Relaxed structures from a DFT study of an ordered monolayer of the sulfonic acid C12H26O3S (R-SO3H → RSO3* + H*, R = dodecyl, H* on a surface anion) on bare monoclinic HfO2(001)

They can include metastable forms, forms that only their symmetry keeps from distorting, and reference structures, such as a clean host or a free molecule. Many lattices were held, and may come from another functional. Learned potentials proposed many of the starting structures, and made any amorphous part.

A slab (12 C, 26 H, 8 Hf, 19 O and 1 S atoms), relaxed in rev-vdW-DF2 with the first 6 atoms held:
66
Lattice="5.0895 0 0 0 5.1842 0 0 0 48" pbc="T T F"
O 4.043 3.686 1
O 1.29 1.035 1.263
Hf 2.806 4.949 1.895
Hf 0.106 2.399 2.099
O 1.55 3.67 2.667
O 3.633 1.3 2.998
O 3.936 3.966 3.576
O 0.864 1.611 4.007
Hf 2.473 2.815 4.466
Hf 4.746 0.223 4.828
O 1.251 4.195 5.281
O 3.178 1.307 5.743
O 3.604 3.851 6.165
O 0.42 0.954 6.695
Hf 2.074 4.966 7.108
Hf 4.304 2.374 7.471
O 0.872 3.53 7.902
O 2.75 1.326 8.367
O 3.196 3.969 8.82
O 5.07 1.611 9.337
Hf 1.634 2.757 9.736
Hf 3.977 0.161 10.159
O 0.51 4.222 10.543
H 1.466 0.244 10.866
O 2.162 0.99 10.856
O 3.075 3.469 11.41
O 4.457 1.487 12.003
S 3.755 2.685 12.557
H 1.692 1.652 12.907
O 4.615 3.546 13.332
C 2.407 2.14 13.582
H 1.95 3.07 13.958
H 3.486 0.394 14.279
H 1.015 0.051 14.544
C 2.844 1.191 14.695
C 1.598 0.566 15.331
H 3.443 1.73 15.452
H 0.939 1.367 15.718
H 2.613 3.99 16.089
H 0.127 3.578 16.183
C 1.911 4.765 16.456
C 0.651 4.099 17.009
H 2.445 0.103 17.275
H 5.04 4.882 17.36
H 1.627 2.336 17.811
H 4.228 1.928 17.851
C 0.919 3.118 18.149
C 4.736 2.461 18.681
H 4.028 3.247 19.008
H 1.431 3.647 18.977
H 3.19 0.309 19.519
H 0.59 0.694 19.51
C 4.976 1.486 19.833
C 3.688 0.846 20.35
H 2.983 1.643 20.657
H 0.391 2.016 20.665
H 2.082 3.938 21.205
H 4.583 4.252 21.205
C 3.898 5.064 21.516
C 2.595 4.458 22.037
H 1.914 0.088 22.348
H 4.412 0.407 22.344
H 3.47 2.658 22.906
C 2.804 3.488 23.198
H 1.852 3.05 23.539
H 3.268 3.996 24.059

A slab (12 C, 26 H, 8 Hf, 19 O and 1 S atoms), relaxed in rev-vdW-DF2 with the first 6 atoms held:
66
Lattice="5.0895 0 0 0 5.1842 0 0 0 48" pbc="T T F"
O 4.043 3.686 1
O 1.29 1.035 1.263
Hf 2.806 4.949 1.895
Hf 0.106 2.399 2.099
O 1.55 3.67 2.667
O 3.633 1.3 2.998
O 3.936 3.966 3.575
O 0.863 1.611 4.008
Hf 2.475 2.813 4.465
Hf 4.746 0.221 4.829
O 1.253 4.194 5.277
O 3.176 1.305 5.747
O 3.604 3.847 6.164
O 0.419 0.947 6.697
Hf 2.072 4.959 7.106
Hf 4.299 2.368 7.47
O 0.873 3.517 7.892
O 2.753 1.309 8.378
O 3.193 3.957 8.816
O 5.068 1.61 9.337
Hf 1.628 2.756 9.737
Hf 3.967 0.162 10.149
O 0.507 4.227 10.524
H 1.463 0.258 10.886
O 2.16 1 10.878
O 3.073 3.47 11.408
O 4.458 1.478 11.989
S 3.777 2.688 12.541
H 1.608 1.903 12.965
O 4.675 3.55 13.271
C 2.445 2.16 13.624
H 3.222 0.171 13.849
H 2.186 3.067 14.195
C 2.834 0.971 14.499
H 1.895 0.586 14.94
H 4.729 1.775 15.199
H 4.762 4.493 15.528
C 3.846 1.253 15.613
C 4.298 5.143 16.292
H 3.404 1.947 16.355
H 3.41 4.589 16.658
H 1.029 0.801 17.118
H 1.242 3.482 17.159
C 0.186 0.161 17.448
C 0.736 4.023 17.984
H 4.781 0.719 18.268
H 4.983 3.373 18.292
H 2.783 2.337 18.834
H 2.54 4.849 18.853
C 1.705 4.187 19.154
C 2.266 2.86 19.665
H 1.43 2.197 19.96
H 1.192 4.712 19.983
H 4.301 1.164 20.542
H 4.068 3.679 20.541
C 3.229 3.021 20.841
C 3.782 1.696 21.364
H 2.943 1.04 21.663
H 2.713 3.551 21.665
H 0.496 2.507 22.241
H 0.719 5.16 22.277
C 4.742 1.86 22.544
C 0.184 0.528 23.068
H 4.224 2.4 23.358
H 4.451 5.066 23.417
H 0.882 0.668 23.909

A slab (12 C, 26 H, 8 Hf, 19 O and 1 S atoms), relaxed in rev-vdW-DF2 with the first 6 atoms held:
66
Lattice="5.0895 0 0 0 5.1842 0 0 0 48" pbc="T T F"
O 4.043 3.686 1
O 1.29 1.035 1.263
Hf 2.806 4.949 1.895
Hf 0.106 2.399 2.099
O 1.55 3.67 2.667
O 3.633 1.3 2.998
O 3.937 3.968 3.575
O 0.863 1.611 4.01
Hf 2.477 2.811 4.463
Hf 4.745 0.222 4.832
O 1.253 4.193 5.278
O 3.179 1.308 5.745
O 3.608 3.851 6.16
O 0.419 0.945 6.709
Hf 2.071 4.949 7.104
Hf 4.316 2.386 7.473
O 0.88 3.518 7.898
O 2.753 1.313 8.371
O 3.197 3.962 8.813
O 5.034 1.667 9.363
Hf 1.664 2.694 9.745
Hf 3.848 0.237 10.146
O 0.545 4.293 10.575
O 2.19 1.068 10.837
H 1.184 5.023 10.897
O 3.092 3.551 11.404
O 4.478 1.553 12.007
S 3.783 2.757 12.547
H 1.616 1.945 12.916
O 4.662 3.627 13.291
C 2.428 2.225 13.597
H 3.21 0.242 13.855
H 2.14 3.133 14.152
C 2.81 1.048 14.492
H 1.865 0.664 14.922
H 4.687 1.874 15.214
H 4.734 4.589 15.537
C 3.805 1.343 15.617
C 4.263 0.053 16.299
H 3.347 2.031 16.355
H 3.379 4.678 16.664
H 0.989 0.905 17.126
H 1.214 3.587 17.163
C 0.15 0.261 17.455
C 0.705 4.124 17.989
H 4.741 0.814 18.276
H 4.954 3.47 18.295
H 2.752 2.438 18.835
H 2.508 4.949 18.863
C 1.673 4.285 19.16
C 2.233 2.956 19.667
H 1.396 2.291 19.957
H 1.157 4.806 19.991
H 4.26 1.251 20.545
H 4.034 3.768 20.553
C 3.192 3.111 20.847
C 3.74 1.782 21.367
H 2.897 1.128 21.661
H 2.674 3.638 21.672
H 0.667 0.05 22.283
H 0.454 2.583 22.252
C 4.696 1.939 22.551
C 0.132 0.603 23.074
H 4.178 2.479 23.365
H 4.396 5.145 23.421
H 0.83 0.74 23.916

A slab (24 C, 52 H, 24 Hf, 54 O and 2 S atoms), relaxed in rev-vdW-DF2 with the first 18 atoms held:
156
Lattice="-10.179 5.1842 0 -5.0895 -5.1842 0 0 0 48" pbc="T T F"
O -11.226 -1.498 1
O -6.136 -1.498 1
O -11.226 3.686 1
O -13.978 1.035 1.263
O -8.889 1.035 1.263
O -3.799 1.035 1.263
Hf -12.462 -0.235 1.895
Hf -7.373 -0.235 1.895
Hf -2.283 -0.235 1.895
Hf -4.983 -2.785 2.099
Hf -10.072 2.399 2.099
Hf -4.983 2.399 2.099
O -8.629 -1.515 2.667
O -3.539 -1.515 2.667
O -8.629 3.67 2.667
O -6.546 -3.885 2.998
O -11.635 1.299 2.998
O -6.546 1.299 2.998
O -11.338 -1.224 3.584
O -6.245 -1.213 3.553
O -11.333 3.962 3.595
O -4.222 -3.58 4.021
O -9.308 1.582 4.002
O -4.203 1.592 3.955
Hf -7.699 -2.377 4.442
Hf -2.611 -2.375 4.485
Hf -7.7 2.788 4.468
Hf -5.411 -4.977 4.836
Hf -10.533 0.214 4.846
Hf -5.437 0.246 4.802
O -8.961 -1.052 5.32
O -3.841 -0.978 5.267
O -8.939 4.145 5.303
O -6.966 -3.876 5.715
O -7.014 1.281 5.745
O -12.097 1.289 5.759
O -6.557 -1.336 6.098
O -11.665 -1.354 6.175
O -1.509 -1.359 6.22
O -4.599 1.09 6.578
O -4.664 -4.274 6.732
O -9.758 0.949 6.701
Hf -3.006 -0.126 7.042
Hf -13.234 -0.334 7.139
Hf -8.102 -0.242 7.085
Hf -5.797 -2.744 7.435
Hf -11.007 2.3 7.524
Hf -5.847 2.409 7.548
O -4.2 -1.496 7.898
O -9.384 3.461 7.943
O -9.347 -1.524 8.097
O -7.332 -3.852 8.334
O -12.632 1.271 8.366
O -7.429 1.263 8.38
O -6.888 -1.284 8.65
O -12.061 -1.335 8.836
O -1.785 -1.233 8.984
O -4.899 1.463 9.168
O -5.054 -3.386 9.378
O -10.28 1.441 9.437
Hf -8.363 -2.557 9.655
Hf -3.576 -2.076 9.839
Hf -8.579 2.602 9.824
Hf -6.257 0.193 10.026
Hf -0.677 0.084 10.068
Hf -11.942 0.399 10.126
O -14.028 -0.572 10.313
O -4.666 -0.788 10.796
O -7.349 -3.995 10.906
O -7.276 1.628 10.93
O -7.638 -1.098 10.99
O -12.806 1.879 11.058
O -9.75 -2.523 11.399
O -11.191 -0.614 11.82
H -2.513 1.051 11.837
H -8.019 -0.91 11.878
O -9.676 2.505 11.854
O -0.911 -0.674 12.025
S -10.272 -1.622 12.458
S -10.209 3.519 12.8
H -7.002 2.217 12.87
H -12.094 2.203 13.12
O -9.222 -0.97 13.229
H -4.727 0.951 13.192
C -6.165 2.542 13.51
H -6.967 -0.016 13.65
O -9.222 4.193 13.612
C -11.393 2.675 13.83
C -5.348 1.348 14.015
H -4.838 -1.343 14.133
H -10.003 1.057 14.214
H -7.026 -2.474 14.296
H -6.537 3.198 14.309
H -1.74 -1.706 14.374
H -12.349 0.241 14.54
C -6.283 0.233 14.479
C -10.739 1.662 14.771
H -4.662 1.661 14.822
C -5.547 -1.028 14.925
H -5.107 -3.825 15.23
C -6.518 -2.168 15.232
H -6.93 0.595 15.3
H -2.277 0.325 15.37
C -11.804 0.734 15.366
H -10.189 2.191 15.57
H -10.418 -0.874 15.782
H -4.939 -0.805 15.823
C -5.872 -3.381 15.896
H -7.321 -1.784 15.894
H -12.565 1.329 15.905
H -7.786 3.491 15.93
C -11.229 -0.33 16.305
C -1.813 0.744 16.285
H -10.644 4.254 16.586
H -2.806 -1.839 16.747
H -5.338 -3.049 16.808
C -12.286 -1.328 16.794
H -2.638 1.235 16.84
H -5.818 2.196 16.909
H -8.199 1.301 17.013
C -1.251 -0.386 17.146
H -10.744 0.153 17.174
H -13.017 -0.809 17.443
C -6.601 2.662 17.541
C -2.329 -1.359 17.623
H -8.503 -1.074 17.897
H -6.223 -0.047 17.868
C -7.631 1.595 17.918
H -0.741 0.054 18.027
H -3.134 -0.788 18.126
H -11.184 2.174 18.081
H -13.555 1.315 18.158
C -7.006 0.347 18.546
H -6.079 3.011 18.452
H -8.376 2.028 18.614
C -11.993 2.747 18.575
C -8.016 -0.762 18.841
H -6.58 -2.383 18.89
H -3.742 1.726 18.853
C -13.086 1.785 19.043
H -3.71 -2.82 19.539
C -7.398 -1.984 19.522
H -8.826 -0.36 19.482
H -11.772 0.108 19.515
H -6.484 0.629 19.481
H -11.528 3.229 19.457
C -8.405 -3.099 19.809
H -1.843 0.491 20.039
C -12.571 0.702 19.99
H -13.372 0.007 20.288
H -9.255 -2.682 20.381
H -6.922 -1.669 20.472
C -2.707 0.913 20.578
H -3.437 0.101 20.728
H -12.152 1.145 20.908
H -7.442 -3.95 21.571

A slab (24 C, 52 H, 24 Hf, 54 O and 2 S atoms), relaxed in rev-vdW-DF2 with the first 18 atoms held:
156
Lattice="-10.179 5.1842 0 -5.0895 -5.1842 0 0 0 48" pbc="T T F"
O -11.226 -1.498 1
O -6.136 -1.498 1
O -11.226 3.686 1
O -13.978 1.035 1.263
O -8.889 1.035 1.263
O -3.799 1.035 1.263
Hf -12.462 -0.235 1.895
Hf -7.373 -0.235 1.895
Hf -2.283 -0.235 1.895
Hf -4.983 -2.785 2.099
Hf -10.072 2.399 2.099
Hf -4.983 2.399 2.099
O -8.629 -1.515 2.667
O -3.539 -1.515 2.667
O -8.629 3.67 2.667
O -6.546 -3.885 2.998
O -11.635 1.299 2.998
O -6.546 1.299 2.998
O -11.341 -1.222 3.604
O -6.251 -1.215 3.565
O -11.33 3.96 3.57
O -4.204 -3.596 3.979
O -9.301 1.578 3.997
O -4.212 1.592 3.975
Hf -7.707 -2.379 4.455
Hf -2.611 -2.379 4.457
Hf -7.706 2.793 4.488
Hf -5.412 -4.966 4.816
Hf -10.518 0.218 4.848
Hf -5.451 0.241 4.815
O -3.861 -1.005 5.272
O -8.942 4.147 5.317
O -8.977 -1.066 5.351
O -6.977 -3.881 5.722
O -12.072 1.302 5.74
O -7.003 1.289 5.743
O -6.584 -1.327 6.12
O -1.49 -1.344 6.148
O -11.67 -1.341 6.238
O -4.613 -4.184 6.632
O -4.609 1.059 6.635
O -9.711 0.999 6.69
Hf -8.114 -0.265 7.122
Hf -13.213 -0.234 7.133
Hf -3.023 -0.217 7.054
Hf -5.842 -2.779 7.432
Hf -10.959 2.378 7.471
Hf -5.779 2.407 7.558
O -4.286 -1.523 7.911
O -9.421 3.655 8.005
O -9.361 -1.525 8.125
O -7.373 -3.914 8.351
O -12.488 1.304 8.356
O -7.396 1.278 8.388
O -6.922 -1.328 8.719
O -1.942 -1.255 8.767
O -12.113 -1.209 8.934
O -4.999 -3.575 9.225
O -4.977 1.521 9.317
O -10.149 1.558 9.367
Hf -8.456 2.639 9.729
Hf -8.365 -2.65 9.836
Hf -3.591 -2.222 9.815
Hf -1.021 0.135 9.954
Hf -6.324 0.153 10.086
Hf -11.635 0.475 10.156
O -4.807 -0.985 10.728
O -9.451 4.235 10.701
O -7.26 -3.877 10.939
O -13.136 1.395 10.909
O -7.903 -0.979 10.983
O -7.405 1.624 11.004
O -1.922 -1.405 11.376
O -11.157 -0.953 11.581
H -9.423 4.28 11.691
O -4.616 2.31 11.848
H -8.254 -0.75 11.878
O -10.762 1.791 12.025
S -11.413 3.025 12.518
S -10.33 -1.749 12.57
H -3.742 -0.885 13.056
H -13.282 1.805 13.125
H -7.093 2.162 13.182
O -10.482 3.928 13.189
O -9.381 -0.888 13.264
C -2.546 -2.585 13.645
H -12.759 -0.597 13.566
C -6.43 2.837 13.749
C -3.442 -1.395 13.987
H -5.99 -0.304 14.006
H -5.192 -2.66 14.122
C -12.267 -1.166 14.374
H -12.211 2.17 14.523
H -5.845 2.26 14.485
H -2.886 -0.664 14.601
C -4.696 -1.873 14.724
H -11.544 -0.481 14.852
H -14.544 0.118 14.92
H -8.893 2.821 14.907
C -5.691 -0.744 14.978
H -7.455 -1.983 15.144
H -8.248 0.391 15.104
C -8.245 3.582 15.378
H -5.19 0.065 15.547
H -4.417 -2.347 15.686
C -6.935 -1.205 15.736
C -14.2 -0.42 15.821
H -6.521 -4.418 15.935
C -7.907 -0.07 16.048
H -10.875 3.556 16.071
H -9.669 -1.301 16.297
H -10.507 1.043 16.29
H -7.772 3.098 16.253
H -13.591 0.297 16.403
H -7.371 0.72 16.611
C -10.339 4.348 16.628
H -6.624 -1.691 16.682
C -9.12 -0.52 16.86
C -1.127 0.316 16.9
H -3.679 1.44 16.939
H -2.865 -0.947 17.13
C -10.067 0.624 17.218
H -5.695 -4.066 17.458
H -12.524 1.833 17.648
H -10.029 3.887 17.586
H -11.777 -0.604 17.727
C -2.369 -0.119 17.675
H -9.486 1.448 17.669
H -8.775 -1.009 17.792
C -3.383 1 17.912
H -5.953 2.098 17.979
H -5.115 -0.285 18.081
C -11.184 0.215 18.177
H -7.99 -3.365 18.479
H -2.062 -0.546 18.65
C -12.114 1.363 18.565
C -4.629 0.525 18.66
H -4.456 -2.641 18.925
C -5.649 1.628 18.935
H -13.842 0.129 18.962
H -10.733 -0.213 19.094
H -7.378 0.34 19.067
H -11.529 2.157 19.069
H -8.206 2.756 19.053
C -13.271 0.93 19.467
H -5.17 2.433 19.526
H -4.324 0.067 19.62
C -6.892 1.128 19.672
C -4.032 -3.107 19.83
C -7.896 2.239 19.976
H -3.5 -2.317 20.385
H -12.863 0.474 20.388
H -4.872 -3.45 20.456
H -8.804 1.849 20.463
H -6.582 0.639 20.614
H -7.456 3 20.642

A slab (24 C, 52 H, 24 Hf, 54 O and 2 S atoms), relaxed in rev-vdW-DF2 with the first 18 atoms held:
156
Lattice="-10.179 5.1842 0 -5.0895 -5.1842 0 0 0 48" pbc="T T F"
O -11.226 -1.498 1
O -6.136 -1.498 1
O -11.226 3.686 1
O -13.978 1.035 1.263
O -8.889 1.035 1.263
O -3.799 1.035 1.263
Hf -12.462 -0.235 1.895
Hf -7.373 -0.235 1.895
Hf -2.283 -0.235 1.895
Hf -4.983 -2.785 2.099
Hf -10.072 2.399 2.099
Hf -4.983 2.399 2.099
O -8.629 -1.515 2.667
O -3.539 -1.515 2.667
O -8.629 3.67 2.667
O -6.546 -3.885 2.998
O -11.635 1.299 2.998
O -6.546 1.299 2.998
O -11.33 -1.229 3.584
O -6.25 -1.214 3.587
O -11.329 3.972 3.566
O -4.231 -3.568 4.008
O -9.303 1.597 3.996
O -4.223 1.601 4.002
Hf -2.614 -2.371 4.449
Hf -7.701 -2.386 4.47
Hf -7.698 2.803 4.473
Hf -5.438 -4.956 4.832
Hf -10.502 0.209 4.824
Hf -5.439 0.229 4.834
O -8.934 -1.035 5.313
O -3.848 -0.996 5.274
O -8.907 4.215 5.255
O -12.071 1.3 5.719
O -6.998 1.296 5.747
O -7.008 -3.882 5.753
O -1.488 -1.336 6.121
O -11.65 -1.347 6.202
O -6.57 -1.348 6.193
O -4.68 -4.235 6.716
O -9.722 0.96 6.657
O -4.652 0.971 6.71
Hf -3.036 -0.264 7.098
Hf -13.194 -0.224 7.09
Hf -8.097 -0.238 7.12
Hf -10.953 2.375 7.401
Hf -5.884 -2.811 7.518
Hf -5.814 2.394 7.533
O -9.314 3.54 7.831
O -4.215 -1.703 7.899
O -9.334 -1.573 8.011
O -12.495 1.32 8.317
O -7.402 -3.956 8.396
O -7.384 1.291 8.389
O -1.874 -1.299 8.746
O -12.087 -1.224 8.904
O -6.993 -1.231 8.864
O -10.122 1.579 9.241
O -5.126 -3.544 9.444
O -5.019 1.617 9.394
Hf -3.367 -2.581 9.71
Hf -8.556 2.765 9.69
Hf -8.544 -2.364 9.925
Hf -1.309 0.199 10.044
Hf -6.324 0.316 10.142
Hf -11.204 0.212 10.157
O -4.456 -0.933 10.479
O -9.623 4.342 10.564
O -9.863 -1.099 10.763
H -14.025 -0.087 10.787
O -12.961 0.961 10.83
O -7.576 1.638 10.945
O -2.626 1.269 10.99
H -3.984 -0.421 11.175
O -1.998 -1.655 11.346
O -7.207 -1.286 11.427
O -10.649 1.653 11.927
O -5.753 0.261 12.432
S -11.437 2.783 12.498
S -6.546 -0.954 12.773
H -3.481 -3.133 12.937
H -9.121 -2.134 13.172
O -5.811 -2.06 13.327
H -12.237 0.052 13.345
H -8.374 0.362 13.256
O -10.651 3.708 13.272
C -12.751 2.129 13.546
C -7.901 -0.462 13.82
C -8.867 -1.616 14.113
C -12.385 0.782 14.161
H -2.714 -2.264 14.302
H -4.421 0.91 14.381
H -9.814 -1.155 14.452
H -8.234 3.399 14.488
H -14.474 0.404 14.595
H -7.429 -0.056 14.731
H -11.428 0.853 14.708
H -7.401 -3.03 14.857
C -13.493 0.274 15.089
C -8.378 -2.618 15.161
C -4.278 1.418 15.351
C -8.219 3.979 15.431
H -4.952 -1.282 15.613
H -9.312 1.434 15.561
H -5.273 1.826 15.629
H -12.31 -1.365 15.883
H -13.518 0.883 16.013
H -10.291 3.687 15.963
H -8.213 -2.095 16.123
H -2.843 -0.004 16.121
C -3.836 0.402 16.402
C -9.294 3.431 16.369
C -4.827 -0.75 16.575
C -9.197 1.917 16.552
H -10.231 -0.658 16.688
H -5.824 -0.333 16.824
H -5.607 -3.406 16.915
H -8.179 1.651 16.903
H -11.249 1.598 17.171
H -3.44 -2.192 17.401
H -3.69 0.911 17.375
H -9.219 3.929 17.355
C -10.229 1.338 17.52
C -4.424 -1.749 17.66
C -10.113 -0.178 17.679
H -5.975 2.418 17.785
C -5.446 -2.867 17.869
H -9.089 -0.431 18.018
H -6.425 -2.418 18.131
H -12.152 -0.543 18.308
H -1.205 -0.306 18.262
H -10.115 1.82 18.509
H -4.268 -1.212 18.615
C -11.127 -0.785 18.649
H -14.258 0.848 18.683
C -5.892 2.884 18.787
H -6.85 0.244 18.852
C -5.044 -3.863 18.957
H -9.96 -2.539 19.145
C -1 0.234 19.206
H -7.936 2.477 19.356
H -1.958 0.71 19.495
H -11.018 -0.309 19.643
H -12.081 2.789 19.641
C -6.918 2.243 19.722
C -6.75 0.728 19.838
H -4.852 -3.317 19.901
H -9.827 3.921 19.981
H -5.753 0.469 20.231
C -10.771 4.414 20.285
H -7.502 0.283 20.508
C -11.842 3.357 20.555
H -6.841 2.707 20.723
H -2.598 -1.36 20.906
H -0.36 -0.227 21.219
H -11.519 2.636 21.323
